Relaxed point defects in Li7Zn8N8 (F-43m)

Each is one defect in a periodic cell, named by the atoms that it adds and removes. Nearby atoms may have rearranged, and its site needn't be the most stable one. Unless it was free, the lattice is the bulk crystal's, which may come from another functional.

One N vacancy (Li28N31Zn32), relaxed in r2SCAN:
91
Lattice="0 9.6591 0 -9.6591 0 0 0 0 9.6591" pbc="T T T"
Zn -7.373 0.004 0.004
Zn -2.249 0.016 0.016
Zn -9.655 2.287 0.004
Li -7.247 2.412 0.009
Li -2.407 2.416 0.004
Zn -4.837 2.487 0.021
Zn -7.172 4.822 0.021
Zn -2.546 4.821 0.01
Zn -4.838 7.113 0.01
Li -7.243 7.252 0.004
Zn -9.643 7.41 0.016
Li -2.43 7.229 0.055
N -8.421 1.238 1.238
N -3.611 1.206 1.206
N -6.061 3.598 1.234
N -1.215 3.627 1.202
N -8.453 6.048 1.206
N -3.592 6.067 1.22
N -6.032 8.444 1.202
N -1.242 8.418 1.237
Zn -4.823 4.837 2.238
Zn -9.655 0.004 2.287
Li -7.247 0.009 2.412
Li -2.407 0.004 2.416
Li -9.65 2.412 2.412
Zn -7.243 2.416 2.416
Li -4.829 2.435 2.435
Zn -2.402 2.418 2.418
Li -7.224 4.83 2.435
Li -2.43 4.85 2.356
Li -4.809 7.229 2.356
Zn -2.416 7.243 2.39
Li -9.655 7.252 2.416
Zn -7.241 7.257 2.418
Zn -4.837 0.021 2.487
Zn -9.638 4.822 2.487
N -6.061 1.234 3.598
N -1.215 1.202 3.627
N -8.425 3.598 3.598
N -3.583 3.648 3.648
N -6.011 6.077 3.648
N -1.241 6.08 3.583
N -8.457 8.444 3.627
N -3.579 8.418 3.583
Zn -1.98 4.63 4.63
Zn -5.029 7.679 4.63
Li -4.927 4.732 4.732
Li -2.363 7.296 4.742
Zn -7.172 0.021 4.822
Zn -2.546 0.01 4.821
Zn -4.823 2.238 4.837
Li -7.224 2.435 4.83
Li -2.43 2.356 4.85
Zn -9.638 2.487 4.822
Zn -7.421 4.837 4.837
Zn -9.649 7.113 4.821
Li -7.303 7.229 4.85
Li -0.021 9.638 4.829
N -8.453 1.206 6.048
N -1.253 8.406 6.025
N -3.592 1.22 6.067
N -6.011 3.648 6.077
N -1.241 3.583 6.08
N -8.439 6.067 6.067
N -6.076 8.418 6.08
Zn -4.838 0.01 7.113
Zn -9.649 4.821 7.113
Li -2.43 0.055 7.229
Li -4.809 2.356 7.229
Zn -2.416 2.39 7.243
Li -7.303 4.85 7.229
Li -9.604 7.229 7.229
Zn -7.27 7.243 7.243
Li -7.243 0.004 7.252
Li -9.655 2.416 7.252
Zn -7.241 2.418 7.257
Li -2.363 4.742 7.296
Li -4.917 7.296 7.296
Zn -9.643 0.016 7.41
Zn -2.259 7.4 7.4
Zn -5.029 4.63 7.679
N -6.032 1.202 8.444
N -1.242 1.237 8.418
N -8.457 3.627 8.444
N -3.579 3.583 8.418
N -1.253 6.025 8.406
N -6.076 6.08 8.418
N -8.422 8.418 8.418
N -3.634 8.406 8.406
Li -0.021 4.829 9.638
Li -4.83 9.638 9.638
